Relaxed point defects in SrAlSiN3 (Cc)

Each is one defect in a periodic cell, named by the atoms that it adds and removes. Nearby atoms may have rearranged, and its site needn't be the most stable one. Unless it was free, the lattice is the bulk crystal's, which may come from another functional.

One interstitial N atom (Al12N37Si12Sr12, charge +1), loosely relaxed in r2SCAN:
73
Lattice="9.8646 0 0.0343 4.9323 -8.6437 0.0172 0.0181 0 -10.3157" pbc="T T T"
Sr 4.945 -7.512 -10.277
Sr 4.978 -1.836 -10.287
N 9.957 -2.303 -10.202
N 12.449 -6.513 -9.578
N 7.412 -3.645 -9.601
N 2.52 -0.747 -9.626
N 7.215 -6.4 -9.484
N 2.463 -3.49 -9.457
N 7.252 -0.636 -9.468
N 9.728 -2.505 -8.738
N 9.976 -3.901 -8.04
Al 8.092 -3.611 -7.878
Si 6.711 -6.552 -7.778
Al 13.013 -6.576 -7.786
Sr 4.989 -3.971 -7.768
Si 11.702 -3.657 -7.791
N 4.984 -1.092 -7.755
Al 3.147 -0.85 -7.833
Si 6.69 -0.836 -7.767
Sr 9.869 -6.877 -7.732
N 4.997 -6.749 -7.723
Sr 9.897 -0.686 -7.387
N 7.507 -7.888 -7.022
N 12.377 -5.005 -6.977
N 12.15 -8.004 -6.874
N 7.29 -5.096 -6.898
N 2.25 -2.232 -6.885
N 7.476 -2.124 -6.942
Al 8.098 -7.768 -5.233
Si 11.614 -7.77 -5.18
N 9.925 -7.45 -5.155
Al 3.158 -4.869 -5.245
Si 6.701 -4.882 -5.213
N 4.998 -4.602 -5.184
Si 1.76 -2.021 -5.185
Al 8.084 -1.999 -5.182
Sr 4.97 -1.809 -5.174
Sr 4.944 -7.407 -5.084
Sr 9.873 -4.654 -5.15
N 9.926 -1.714 -5.055
N 2.653 -0.743 -4.461
N 12.492 -6.489 -4.419
N 7.545 -3.612 -4.422
N 7.182 -6.369 -4.321
N 2.258 -3.493 -4.322
N 7.17 -0.597 -4.296
Al 8.118 -3.763 -2.652
Al 3.186 -0.894 -2.67
N 4.996 -6.941 -2.554
Sr 9.88 -6.891 -2.6
Si 6.692 -6.625 -2.621
Al 13.027 -6.637 -2.619
N 9.924 -4.124 -2.599
Sr 4.951 -3.984 -2.585
Si 11.594 -3.762 -2.614
Sr 9.882 -1.04 -2.57
Si 6.688 -0.872 -2.603
N 5.004 -1.222 -2.541
N 7.561 -7.92 -1.883
N 7.625 -2.127 -1.859
N 12.474 -5.024 -1.842
N 2.196 -2.264 -1.763
N 12.112 -8.033 -1.711
N 7.201 -5.158 -1.738
Al 8.076 -7.815 -0.085
Si 6.645 -4.957 -0.063
Al 3.169 -4.935 -0.098
Sr 9.846 -4.885 -0.094
Si 1.827 -2.133 -0.053
Si 11.597 -7.826 -0.022
N 9.902 -7.58 0.031
N 4.968 -4.726 -0.037
Al 8.058 -2.103 -0.031

One interstitial N atom (Al12N37Si12Sr12, charge +3), loosely relaxed in r2SCAN:
73
Lattice="9.8646 0 0.0343 4.9323 -8.6437 0.0172 0.0181 0 -10.3157" pbc="T T T"
Sr 5.005 -1.824 -10.287
N 10.05 -2.105 -10.003
N 12.428 -6.496 -9.574
N 7.377 -3.64 -9.602
N 2.573 -0.744 -9.617
N 7.232 -6.399 -9.478
N 2.48 -3.511 -9.471
N 7.263 -0.616 -9.447
N 9.518 -2.7 -8.927
N 10.005 -3.62 -8.069
Si 6.703 -6.581 -7.783
Al 13.002 -6.591 -7.789
Sr 4.967 -3.999 -7.767
Al 7.95 -3.642 -7.837
Si 11.81 -3.636 -7.796
Al 3.174 -0.837 -7.817
Si 6.69 -0.825 -7.752
Sr 9.867 -6.943 -7.702
N 4.988 -6.788 -7.729
N 4.997 -1.096 -7.746
Sr 9.874 -0.722 -7.461
N 7.501 -7.901 -7.017
N 12.325 -5.013 -6.979
N 7.509 -2.11 -6.957
N 12.16 -8.009 -6.864
N 7.281 -5.116 -6.897
N 2.263 -2.224 -6.902
Al 8.09 -7.777 -5.224
Si 11.614 -7.78 -5.172
N 9.921 -7.475 -5.155
Al 3.142 -4.873 -5.233
Si 6.69 -4.887 -5.198
N 4.985 -4.605 -5.203
Si 1.755 -2.019 -5.188
Al 8.089 -2 -5.182
Sr 4.978 -1.802 -5.154
Sr 4.937 -7.412 -5.1
Sr 9.865 -4.692 -5.088
N 9.927 -1.71 -5.119
N 2.645 -0.753 -4.451
N 12.471 -6.484 -4.418
N 7.548 -3.614 -4.418
N 7.188 -6.367 -4.321
N 2.229 -3.496 -4.32
N 7.191 -0.6 -4.286
Al 3.193 -0.892 -2.666
N 4.996 -6.924 -2.565
Sr 9.882 -6.933 -2.62
Si 6.693 -6.626 -2.626
Al 13.026 -6.638 -2.63
Sr 4.955 -3.998 -2.593
Al 8.112 -3.758 -2.638
Si 11.595 -3.759 -2.603
Sr 9.899 -0.999 -2.637
Si 6.699 -0.864 -2.599
N 9.92 -4.097 -2.526
N 5.014 -1.224 -2.529
N 7.552 -7.926 -1.882
N 12.473 -5.022 -1.844
N 7.656 -2.114 -1.842
N 12.125 -8.031 -1.702
N 7.212 -5.163 -1.733
N 2.182 -2.258 -1.744
Al 8.088 -7.801 -0.097
Al 3.184 -4.958 -0.118
Si 6.645 -4.98 -0.074
Sr 9.884 -4.967 -0.122
Si 11.601 -7.815 -0.025
N 9.909 -7.563 0.028
Sr 4.916 -7.497 0.004
N 4.974 -4.745 -0.033
Si 1.954 -2.128 -0.048
Al 7.973 -2.068 -0.033

One interstitial N atom (Al12N37Si12Sr12, charge -1), loosely relaxed in r2SCAN:
73
Lattice="9.8646 0 0.0343 4.9323 -8.6437 0.0172 0.0181 0 -10.3157" pbc="T T T"
Sr 9.88 -4.741 -10.273
Sr 4.974 -1.878 -10.284
N 10.075 -2.28 -10.13
N 12.487 -6.548 -9.577
N 7.56 -3.607 -9.595
N 2.678 -0.818 -9.611
N 7.232 -6.38 -9.457
N 6.987 -0.675 -9.468
N 2.415 -3.586 -9.419
Al 13.048 -6.678 -7.78
Si 6.7 -6.633 -7.765
Al 8.142 -3.772 -7.81
Sr 9.931 -1.071 -7.848
Al 3.188 -0.926 -7.797
Si 6.654 -0.902 -7.762
N 5.012 -6.912 -7.691
Sr 9.89 -6.867 -7.723
N 9.957 -4.165 -7.676
Sr 4.941 -4.01 -7.732
Si 11.636 -3.798 -7.729
N 4.981 -1.258 -7.624
N 7.572 -7.933 -7.027
N 12.515 -5.071 -6.973
N 7.609 -2.151 -7.04
N 12.099 -8.057 -6.883
N 7.202 -5.16 -6.891
N 2.234 -2.307 -6.903
Al 8.123 -7.806 -5.228
Si 11.608 -7.819 -5.184
Sr 4.964 -7.64 -5.15
Al 3.196 -4.931 -5.23
Si 6.696 -4.926 -5.2
Si 1.742 -2.05 -5.21
Al 8.136 -2.023 -5.237
N 9.931 -7.476 -5.114
Sr 9.897 -4.735 -5.125
N 5.014 -4.596 -5.13
Sr 4.96 -1.87 -5.118
N 9.939 -1.706 -5.107
N 7.595 -3.651 -4.456
N 2.662 -0.784 -4.466
N 12.512 -6.55 -4.437
N 7.199 -6.407 -4.328
N 2.261 -3.533 -4.329
N 7.166 -0.654 -4.327
Al 8.138 -3.769 -2.655
Al 3.201 -0.905 -2.663
N 5.006 -6.932 -2.618
Al 13.043 -6.683 -2.648
Si 6.693 -6.646 -2.637
N 9.952 -4.114 -2.554
Sr 4.966 -3.99 -2.565
Si 11.63 -3.785 -2.601
Si 6.688 -0.885 -2.618
Sr 9.874 -6.852 -2.53
N 5.008 -1.227 -2.545
Sr 9.924 -1.082 -2.453
N 7.569 -7.93 -1.88
N 7.576 -2.17 -1.875
N 12.519 -5.063 -1.849
N 12.07 -8.038 -1.732
N 7.205 -5.169 -1.741
N 2.31 -2.32 -1.737
Al 8.086 -7.819 -0.066
Al 3.186 -4.941 -0.084
Al 8.083 -1.941 -0.062
Si 11.569 -7.83 -0.018
N 9.891 -7.471 0.024
Sr 4.968 -7.278 -0.031
Si 6.71 -4.895 -0.038
N 5.013 -4.603 -0.012
Si 1.889 -2.172 -0.018
N 9.593 -0.849 -0.041

One interstitial N atom (Al12N37Si12Sr12, charge -3), loosely relaxed in r2SCAN:
73
Lattice="9.8646 0 0.0343 4.9323 -8.6437 0.0172 0.0181 0 -10.3157" pbc="T T T"
Sr 9.825 -4.598 -10.207
Al 8.146 -1.879 -10.121
N 2.721 -0.757 -9.656
N 6.868 -0.513 -9.701
N 12.485 -6.498 -9.592
N 7.522 -3.672 -9.624
N 7.12 -6.427 -9.49
N 2.248 -3.485 -9.52
N 8.385 -1.657 -8.268
Al 3.307 -0.898 -7.861
Sr 9.996 -6.973 -7.753
Al 13.083 -6.666 -7.792
Si 6.74 -6.591 -7.76
Si 11.651 -3.766 -7.764
Al 8.157 -3.45 -7.779
N 5.064 -1.115 -7.808
Si 6.861 -1.004 -7.796
Sr 10.339 -0.881 -7.773
N 5.045 -6.906 -7.688
N 9.981 -4.134 -7.662
Sr 5.072 -3.93 -7.678
N 7.621 -7.926 -7.064
N 12.569 -5.035 -7.037
N 7.261 -5.167 -6.864
N 2.37 -2.304 -6.903
N 12.181 -8.061 -6.847
N 6.926 -2.448 -6.594
Al 8.113 -7.795 -5.254
Al 3.197 -4.896 -5.27
Si 11.638 -7.814 -5.185
Sr 4.914 -7.621 -5.161
Si 6.702 -4.902 -5.194
Sr 9.833 -4.701 -5.18
Si 1.745 -2.064 -5.24
Al 8.045 -2.082 -5.191
Sr 4.99 -1.794 -5.207
N 9.911 -1.772 -5.188
N 9.94 -7.505 -5.12
N 5.006 -4.621 -5.088
N 12.503 -6.501 -4.463
N 2.594 -0.758 -4.483
N 2.227 -3.534 -4.355
N 7.166 -6.432 -4.329
N 7.608 -3.711 -4.315
N 7.239 -0.608 -4.266
Al 13.032 -6.624 -2.676
Al 3.198 -0.878 -2.703
N 4.978 -6.986 -2.572
Sr 9.835 -6.769 -2.585
Si 6.661 -6.648 -2.637
Sr 4.978 -3.932 -2.584
Si 11.628 -3.751 -2.61
N 5.006 -1.182 -2.575
Sr 9.873 -1.12 -2.564
Si 6.695 -0.841 -2.584
N 9.949 -4.052 -2.503
Al 8.118 -3.737 -2.55
N 7.555 -7.924 -1.9
N 12.539 -5.014 -1.882
N 12.024 -7.927 -1.799
N 2.326 -2.289 -1.8
N 7.589 -2.099 -1.799
N 7.156 -5.179 -1.737
Al 8.088 -7.744 -0.102
Si 11.489 -7.692 -0.113
N 9.84 -7.193 -0.072
Al 3.15 -4.889 -0.092
Si 1.782 -2.002 -0.123
N 10.007 -1.617 -0.134
Sr 4.858 -7.574 0.002
Si 6.642 -4.942 -0.036
N 4.96 -4.626 -0.005
Sr 4.981 -1.895 -0.012

One interstitial N atom (Al12N37Si12Sr12, charge +2, atomic moments summing to 0.7 μB), loosely relaxed in r2SCAN:
73
Lattice="9.8646 0 0.0343 4.9323 -8.6437 0.0172 0.0181 0 -10.3157" pbc="T T T"
Sr 4.991 -1.829 -10.283
N 10.001 -2.229 -10.108
N 12.438 -6.503 -9.574
N 7.402 -3.641 -9.601
N 2.543 -0.744 -9.624
N 7.226 -6.399 -9.481
N 2.489 -3.495 -9.457
N 7.263 -0.626 -9.455
N 9.584 -2.602 -8.811
N 9.995 -3.764 -8.069
Si 6.707 -6.569 -7.782
Al 13.008 -6.586 -7.787
Sr 4.98 -3.981 -7.771
Si 11.765 -3.654 -7.79
Al 8.016 -3.636 -7.85
N 4.99 -1.09 -7.75
Al 3.16 -0.845 -7.83
Si 6.689 -0.834 -7.758
Sr 9.869 -6.914 -7.717
N 4.992 -6.772 -7.723
Sr 9.874 -0.705 -7.435
N 7.504 -7.896 -7.021
N 12.349 -5.015 -6.973
N 12.16 -8.01 -6.867
N 7.287 -5.111 -6.897
N 2.249 -2.225 -6.9
N 7.484 -2.123 -6.944
Al 8.096 -7.771 -5.23
Si 11.614 -7.775 -5.174
N 9.924 -7.458 -5.155
Al 3.15 -4.872 -5.236
Si 6.695 -4.884 -5.206
N 4.991 -4.602 -5.195
Si 1.755 -2.015 -5.191
Al 8.086 -1.999 -5.18
Sr 4.976 -1.807 -5.164
Sr 4.941 -7.41 -5.088
Sr 9.868 -4.67 -5.12
N 9.925 -1.7 -5.089
N 2.651 -0.747 -4.458
N 12.483 -6.487 -4.418
N 7.547 -3.613 -4.42
N 7.186 -6.367 -4.323
N 2.24 -3.493 -4.325
N 7.179 -0.598 -4.289
Al 3.19 -0.893 -2.669
N 4.997 -6.931 -2.56
Sr 9.883 -6.909 -2.608
Si 6.694 -6.624 -2.624
Al 13.028 -6.637 -2.625
N 9.922 -4.109 -2.565
Sr 4.953 -3.992 -2.588
Al 8.116 -3.759 -2.646
Si 11.593 -3.76 -2.611
Sr 9.891 -1.018 -2.605
Si 6.693 -0.867 -2.6
N 5.009 -1.224 -2.532
N 7.558 -7.922 -1.885
N 7.643 -2.119 -1.851
N 12.475 -5.021 -1.844
N 2.187 -2.262 -1.753
N 12.12 -8.031 -1.705
N 7.209 -5.159 -1.735
Al 8.083 -7.809 -0.092
Si 6.648 -4.965 -0.067
Al 3.178 -4.946 -0.108
Sr 9.857 -4.917 -0.11
Si 1.894 -2.134 -0.052
Si 11.599 -7.82 -0.022
N 9.907 -7.568 0.03
Sr 4.925 -7.498 0.017
N 4.973 -4.74 -0.036
Al 8.02 -2.083 -0.036

One interstitial N atom (Al12N37Si12Sr12, charge -2, atomic moments summing to 0.7 μB), loosely relaxed in r2SCAN:
73
Lattice="9.8646 0 0.0343 4.9323 -8.6437 0.0172 0.0181 0 -10.3157" pbc="T T T"
Sr 9.853 -4.634 -10.239
Al 8.12 -1.937 -10.139
N 6.939 -0.512 -9.668
N 12.481 -6.486 -9.596
N 7.541 -3.697 -9.626
N 2.699 -0.754 -9.647
N 7.119 -6.428 -9.497
N 2.244 -3.486 -9.516
N 8.331 -1.725 -8.163
Al 3.298 -0.894 -7.86
Si 6.732 -6.598 -7.772
Al 13.077 -6.648 -7.796
Si 11.65 -3.764 -7.765
Al 8.165 -3.585 -7.792
N 5.061 -1.124 -7.81
Si 6.822 -0.933 -7.833
N 5.039 -6.904 -7.695
Sr 9.965 -6.92 -7.745
N 9.984 -4.155 -7.668
Sr 5.058 -3.938 -7.704
Sr 10.329 -0.863 -7.745
N 7.61 -7.926 -7.064
N 12.574 -5.023 -7.036
N 12.166 -8.048 -6.867
N 7.265 -5.168 -6.877
N 2.356 -2.296 -6.908
N 7.018 -2.417 -6.644
Al 8.119 -7.796 -5.257
Al 3.206 -4.887 -5.272
Si 11.639 -7.805 -5.191
Si 6.711 -4.912 -5.195
Sr 9.865 -4.701 -5.154
Si 1.763 -2.057 -5.233
Al 8.089 -2.063 -5.183
Sr 5.009 -1.788 -5.206
N 9.932 -1.746 -5.172
Sr 4.919 -7.605 -5.148
N 9.944 -7.496 -5.129
N 5.021 -4.599 -5.115
N 12.509 -6.496 -4.468
N 2.631 -0.763 -4.49
N 7.172 -6.43 -4.334
N 7.606 -3.693 -4.344
N 2.239 -3.528 -4.348
N 7.238 -0.608 -4.276
Al 13.028 -6.62 -2.674
Al 3.189 -0.883 -2.701
N 4.977 -6.974 -2.578
Sr 9.827 -6.793 -2.585
Si 6.661 -6.648 -2.641
Sr 4.973 -3.939 -2.592
Al 8.111 -3.741 -2.566
Si 11.62 -3.744 -2.608
N 5.002 -1.185 -2.576
Si 6.69 -0.844 -2.59
N 9.94 -4.049 -2.51
Sr 9.861 -1.112 -2.536
N 7.545 -7.928 -1.898
N 12.53 -5.007 -1.878
N 12.034 -7.939 -1.791
N 2.279 -2.271 -1.785
N 7.575 -2.109 -1.798
N 7.156 -5.179 -1.748
Al 8.08 -7.752 -0.101
Si 11.506 -7.695 -0.107
N 9.848 -7.249 -0.058
Al 3.152 -4.879 -0.095
Si 6.643 -4.947 -0.051
Si 1.76 -2.005 -0.096
Sr 4.858 -7.557 -0.011
N 4.965 -4.608 -0.008
Sr 4.964 -1.861 -0.021
N 9.967 -1.625 -0.044

One interstitial Sr atom (Al12N36Si12Sr13, charge +2), relaxed in r2SCAN:
73
Lattice="9.8646 0 0.0343 4.9323 -8.6437 0.0172 0.0181 0 -10.3157" pbc="T T T"
N 5.021 -4.56 -10.29
N 2.576 -0.768 -9.659
N 12.543 -6.557 -9.596
N 7.627 -3.629 -9.639
N 7.245 -6.363 -9.531
N 2.22 -3.512 -9.522
N 7.267 -0.684 -9.493
Sr 9.64 -1.735 -8.281
Si 6.78 -6.573 -7.859
Al 3.256 -0.915 -7.915
N 5.084 -6.892 -7.753
Al 13.107 -6.681 -7.815
N 9.926 -4.139 -7.757
Al 8.069 -3.889 -7.826
Si 11.628 -3.805 -7.796
N 5.042 -1.227 -7.773
Si 6.724 -0.911 -7.797
Sr 10.013 -6.863 -7.75
Sr 4.968 -3.955 -7.747
N 7.74 -7.856 -7.129
N 12.522 -5.058 -7.035
N 7.552 -2.23 -7.041
N 12.191 -8.069 -6.878
N 7.175 -5.175 -6.894
N 2.211 -2.279 -6.947
Sr 0.778 -0.172 -6.517
Al 8.167 -7.763 -5.254
Al 3.128 -4.883 -5.27
Al 8.117 -2.081 -5.254
Si 11.632 -7.815 -5.187
Si 6.674 -4.927 -5.211
Si 1.782 -2.198 -5.17
Sr 4.989 -1.817 -5.187
N 9.956 -7.526 -5.149
N 4.97 -4.656 -5.144
Sr 9.862 -4.743 -5.125
N 9.943 -1.996 -5.066
Sr 4.742 -7.116 -4.818
N 2.563 -0.759 -4.566
N 7.533 -3.664 -4.474
N 12.381 -6.46 -4.36
N 7.154 -6.422 -4.337
N 2.311 -3.566 -4.296
N 7.242 -0.633 -4.347
Al 8.1 -3.796 -2.7
N 4.972 -1.149 -2.656
Sr 9.853 -1.086 -2.657
Al 3.155 -0.874 -2.743
Si 6.661 -0.875 -2.679
Sr 9.89 -6.891 -2.577
Si 6.681 -6.617 -2.596
N 9.915 -4.113 -2.579
Sr 4.919 -3.932 -2.57
Si 11.59 -3.784 -2.591
N 4.965 -6.872 -2.483
Al 12.967 -6.621 -2.522
N 7.481 -2.197 -1.967
N 7.55 -7.923 -1.896
N 7.178 -5.149 -1.76
N 12.446 -5.03 -1.785
N 2.292 -2.292 -1.832
N 12.116 -8.085 -1.725
Al 8.054 -2.062 -0.251
N 9.911 -1.788 -0.25
Si 1.753 -2.064 -0.182
Al 8.116 -7.802 -0.099
Al 3.185 -4.911 -0.065
Si 6.681 -4.893 -0.076
Sr 9.875 -4.802 -0.055
Sr 4.95 -1.802 -0.056
Si 11.638 -7.844 -0.029
Sr 4.99 -7.624 0
N 9.944 -7.561 0.026

One interstitial Sr atom (Al12N36Si12Sr13, charge +1, atomic moments summing to 0.5 μB), loosely relaxed in r2SCAN:
73
Lattice="9.8646 0 0.0343 4.9323 -8.6437 0.0172 0.0181 0 -10.3157" pbc="T T T"
Sr 5.005 -7.642 -10.289
N 5.017 -4.571 -10.297
N 7.614 -3.64 -9.656
N 2.659 -0.793 -9.712
N 12.542 -6.558 -9.593
N 7.23 -6.386 -9.535
N 2.225 -3.523 -9.524
N 7.263 -0.681 -9.49
Sr 9.658 -1.674 -8.24
Al 3.211 -0.9 -7.921
Al 13.095 -6.676 -7.812
Si 6.76 -6.586 -7.85
N 9.922 -4.147 -7.763
Sr 4.955 -3.956 -7.752
Al 8.074 -3.861 -7.84
Si 11.615 -3.801 -7.799
N 5.022 -1.204 -7.778
Si 6.707 -0.903 -7.793
N 5.061 -6.857 -7.734
Sr 9.987 -6.869 -7.743
N 7.742 -7.844 -7.119
N 12.502 -5.06 -7.03
N 7.528 -2.222 -7.028
N 12.172 -8.058 -6.872
N 7.174 -5.16 -6.909
N 2.229 -2.301 -6.94
Sr 0.769 -0.162 -6.389
Al 3.116 -4.856 -5.274
Al 8.157 -7.78 -5.246
Si 11.62 -7.811 -5.178
Si 6.673 -4.911 -5.225
N 4.969 -4.575 -5.16
Si 1.802 -2.226 -5.175
Al 8.131 -2.094 -5.249
Sr 5.004 -1.811 -5.201
N 9.945 -7.55 -5.138
Sr 9.861 -4.752 -5.128
N 9.958 -2.1 -5.072
Sr 4.686 -7.016 -4.906
N 2.621 -0.809 -4.564
N 7.535 -3.667 -4.462
N 7.141 -6.419 -4.36
N 12.335 -6.439 -4.347
N 2.317 -3.576 -4.273
N 7.262 -0.628 -4.344
Al 8.105 -3.799 -2.691
Sr 9.888 -1.053 -2.7
Al 3.174 -0.894 -2.741
Si 6.679 -0.88 -2.673
Sr 9.901 -6.887 -2.579
Si 6.665 -6.628 -2.625
N 9.915 -4.139 -2.563
Sr 4.913 -3.934 -2.575
Si 11.587 -3.794 -2.584
N 4.993 -1.164 -2.644
N 4.955 -6.872 -2.504
Al 12.971 -6.628 -2.527
N 7.512 -2.192 -1.96
N 7.553 -7.927 -1.924
N 7.167 -5.162 -1.772
N 12.445 -5.042 -1.781
N 2.292 -2.306 -1.833
N 12.119 -8.086 -1.722
Si 1.765 -2.063 -0.178
Al 8.083 -2.062 -0.237
N 9.929 -1.767 -0.235
Al 8.124 -7.808 -0.122
Al 3.184 -4.918 -0.067
Si 6.675 -4.912 -0.085
Si 11.637 -7.84 -0.03
N 9.949 -7.538 0.015
Sr 9.879 -4.795 -0.037
Sr 4.971 -1.815 -0.045

One interstitial Al atom (Al13N36Si12Sr12, charge +3), loosely relaxed in r2SCAN:
73
Lattice="9.8646 0 0.0343 4.9323 -8.6437 0.0172 0.0181 0 -10.3157" pbc="T T T"
N 5.089 -4.467 -10.21
N 9.913 -1.672 -10.199
N 12.451 -6.489 -9.633
N 7.958 -3.677 -9.642
N 2.645 -0.777 -9.622
N 7.228 -6.381 -9.473
N 11.799 -3.547 -9.499
N 7.203 -0.644 -9.471
Al 9.806 -3.242 -9.303
N 4.974 -6.862 -7.763
Si 6.663 -6.609 -7.793
Al 13.018 -6.616 -7.822
Al 3.175 -0.869 -7.822
Si 6.668 -0.856 -7.776
Sr 9.842 -6.877 -7.733
Al 8.033 -3.761 -7.659
Si 11.644 -3.709 -7.661
N 4.988 -1.158 -7.734
Sr 4.939 -3.953 -7.635
N 9.907 -3.931 -7.639
Sr 9.871 -0.802 -7.533
N 7.493 -7.919 -7.05
N 12.482 -5.015 -7.003
N 7.533 -2.132 -7.013
N 12.137 -8.021 -6.912
N 7.167 -5.166 -6.876
N 2.255 -2.243 -6.907
Al 8.066 -7.783 -5.275
Si 11.604 -7.79 -5.228
N 9.904 -7.5 -5.226
Al 3.163 -4.885 -5.212
Si 6.679 -4.916 -5.163
Si 1.734 -2.01 -5.202
Al 8.097 -2.009 -5.214
Sr 4.929 -1.798 -5.157
Sr 4.924 -7.454 -5.106
Sr 9.893 -4.728 -5.073
N 4.989 -4.624 -5.112
N 9.917 -1.676 -5.116
N 7.578 -3.635 -4.453
N 2.622 -0.734 -4.471
N 12.431 -6.493 -4.421
N 7.202 -6.388 -4.299
N 2.247 -3.484 -4.338
N 7.163 -0.609 -4.34
Sr 9.82 -7.095 -2.783
Al 8.132 -3.772 -2.662
Al 3.144 -0.894 -2.69
Si 6.672 -0.867 -2.659
Si 6.676 -6.617 -2.607
Al 13.021 -6.611 -2.628
N 9.942 -4.094 -2.57
Sr 4.993 -3.943 -2.567
Si 11.613 -3.727 -2.623
N 4.978 -1.16 -2.594
Sr 9.867 -0.997 -2.631
N 4.982 -6.892 -2.548
N 7.516 -7.931 -1.862
N 7.56 -2.146 -1.913
N 12.516 -4.978 -1.826
N 2.189 -2.239 -1.771
N 12.127 -8.046 -1.731
N 7.212 -5.149 -1.72
Sr 10.086 -5.338 -0.464
Al 8.032 -1.932 -0.167
Al 8.078 -7.814 -0.086
Al 3.213 -4.866 -0.08
Si 1.76 -1.971 -0.118
Si 11.621 -7.858 -0.044
N 9.917 -7.671 0.001
Sr 4.947 -7.527 -0.011
Si 6.77 -4.898 -0.03
Sr 4.921 -1.726 -0.005

One interstitial Al atom (Al13N36Si12Sr12, charge +2, atomic moments summing to 0.5 μB), loosely relaxed in r2SCAN:
73
Lattice="9.8646 0 0.0343 4.9323 -8.6437 0.0172 0.0181 0 -10.3157" pbc="T T T"
N 9.933 -7.726 -10.259
Sr 4.919 -1.749 -10.297
N 5.082 -4.515 -10.232
N 9.893 -1.802 -10.17
N 12.475 -6.503 -9.649
N 2.587 -0.759 -9.613
N 7.209 -6.387 -9.459
N 7.73 -3.611 -9.542
N 2.093 -3.546 -9.506
Al 9.717 -3.515 -9.427
N 7.222 -0.642 -9.441
Sr 9.826 -6.772 -7.792
Si 6.654 -6.604 -7.783
Al 13.011 -6.605 -7.823
Al 3.165 -0.85 -7.826
Si 6.646 -0.838 -7.757
N 4.965 -6.869 -7.745
Sr 4.938 -3.952 -7.665
Si 11.637 -3.68 -7.689
N 4.973 -1.171 -7.734
N 9.89 -3.837 -7.628
Al 8.006 -3.708 -7.636
Sr 9.846 -0.906 -7.595
N 7.498 -7.903 -7.048
N 12.453 -5.002 -7
N 7.493 -2.1 -6.952
N 12.116 -7.999 -6.915
N 7.176 -5.157 -6.863
N 2.256 -2.223 -6.903
Al 8.07 -7.765 -5.29
N 9.903 -7.467 -5.253
Si 11.597 -7.768 -5.237
Al 3.172 -4.878 -5.226
Si 6.684 -4.907 -5.159
Si 1.741 -1.979 -5.21
Al 8.095 -1.988 -5.184
Sr 4.929 -1.812 -5.169
Sr 4.934 -7.483 -5.119
Sr 9.908 -4.698 -5.092
N 4.995 -4.616 -5.116
N 9.92 -1.648 -5.102
N 2.633 -0.71 -4.464
N 12.441 -6.484 -4.426
N 7.574 -3.624 -4.431
N 2.29 -3.447 -4.355
N 7.202 -6.383 -4.291
N 7.15 -0.587 -4.323
Sr 9.759 -7.176 -2.832
Si 11.655 -3.684 -2.651
Al 3.134 -0.9 -2.673
Si 6.679 -6.615 -2.596
Al 13.031 -6.604 -2.634
N 9.976 -4.016 -2.641
Sr 5.029 -3.938 -2.562
Al 8.156 -3.768 -2.643
N 4.974 -1.166 -2.588
Sr 9.867 -1.025 -2.59
Si 6.67 -0.862 -2.641
N 4.988 -6.908 -2.543
N 12.582 -4.935 -1.866
N 7.558 -2.139 -1.889
N 7.516 -7.93 -1.848
N 12.103 -8.026 -1.722
N 7.226 -5.144 -1.71
N 2.194 -2.228 -1.748
Sr 10.325 -5.459 -0.718
Al 8.081 -7.805 -0.066
Al 3.247 -4.86 -0.081
Si 1.741 -2.017 -0.073
Al 8.014 -1.961 -0.117
Si 11.621 -7.884 -0.013
Sr 4.961 -7.54 0.006
Si 6.763 -4.899 -0.009

One interstitial Si atom (Al12N36Si13Sr12, charge +4), loosely relaxed in r2SCAN:
73
Lattice="9.8646 0 0.0343 4.9323 -8.6437 0.0172 0.0181 0 -10.3157" pbc="T T T"
N 5.05 -4.533 -10.269
Si 1.709 -2.068 -10.257
N 9.792 -1.923 -9.888
N 7.725 -3.555 -9.797
N 12.444 -6.49 -9.615
N 7.132 -0.627 -9.607
N 7.221 -6.319 -9.483
N 2.527 -0.733 -9.55
N 2.235 -3.523 -9.427
Si 8.875 -2.903 -8.734
Si 6.727 -0.841 -7.894
N 4.983 -6.807 -7.754
Sr 9.859 -6.841 -7.762
Si 6.683 -6.592 -7.816
Al 13.009 -6.605 -7.816
Al 3.241 -0.889 -7.798
Sr 4.988 -3.988 -7.732
N 9.839 -3.938 -7.706
Si 11.656 -3.691 -7.707
N 5.075 -1.255 -7.712
Sr 10.16 -0.647 -7.54
N 7.908 -2.113 -7.355
N 7.531 -7.911 -7.055
N 12.152 -8.057 -6.939
N 12.404 -5.023 -6.948
N 2.278 -2.248 -6.859
N 7.126 -5.226 -6.836
Al 8.199 -3.837 -6.695
Al 8.078 -7.754 -5.251
Si 11.583 -7.777 -5.257
N 9.905 -7.471 -5.211
Si 6.651 -4.974 -5.153
Al 3.211 -4.84 -5.208
Si 1.774 -1.983 -5.163
Al 8.219 -1.823 -5.203
Sr 4.902 -7.428 -5.102
N 5.022 -4.543 -5.064
Sr 4.86 -1.782 -5.119
N 9.98 -1.551 -5.097
Sr 10.198 -4.927 -4.962
N 7.807 -3.648 -4.801
N 12.441 -6.474 -4.455
N 2.638 -0.7 -4.42
N 7.105 -0.603 -4.411
N 7.188 -6.376 -4.271
N 2.297 -3.442 -4.27
Al 8.18 -3.779 -2.774
Si 6.64 -0.83 -2.704
Sr 9.76 -6.989 -2.598
N 4.947 -6.872 -2.565
Si 6.639 -6.596 -2.595
Al 12.982 -6.588 -2.636
N 9.947 -4.141 -2.578
Si 11.602 -3.708 -2.558
Al 3.123 -0.881 -2.62
Sr 9.948 -0.905 -2.616
Sr 4.906 -3.946 -2.516
N 4.965 -1.176 -2.547
N 7.653 -2.107 -2.133
N 12.078 -8.021 -1.775
N 7.449 -7.917 -1.825
N 7.176 -5.095 -1.796
N 12.498 -4.969 -1.805
N 2.09 -2.217 -1.658
Al 7.957 -1.901 -0.367
Sr 9.991 -4.953 -0.168
Al 8.032 -7.778 -0.053
Si 11.555 -7.783 -0.084
Al 3.196 -4.868 -0.059
Si 6.716 -4.866 -0.076
Sr 4.907 -7.466 -0.016
N 9.863 -7.531 0.004
Sr 4.828 -1.763 0.015
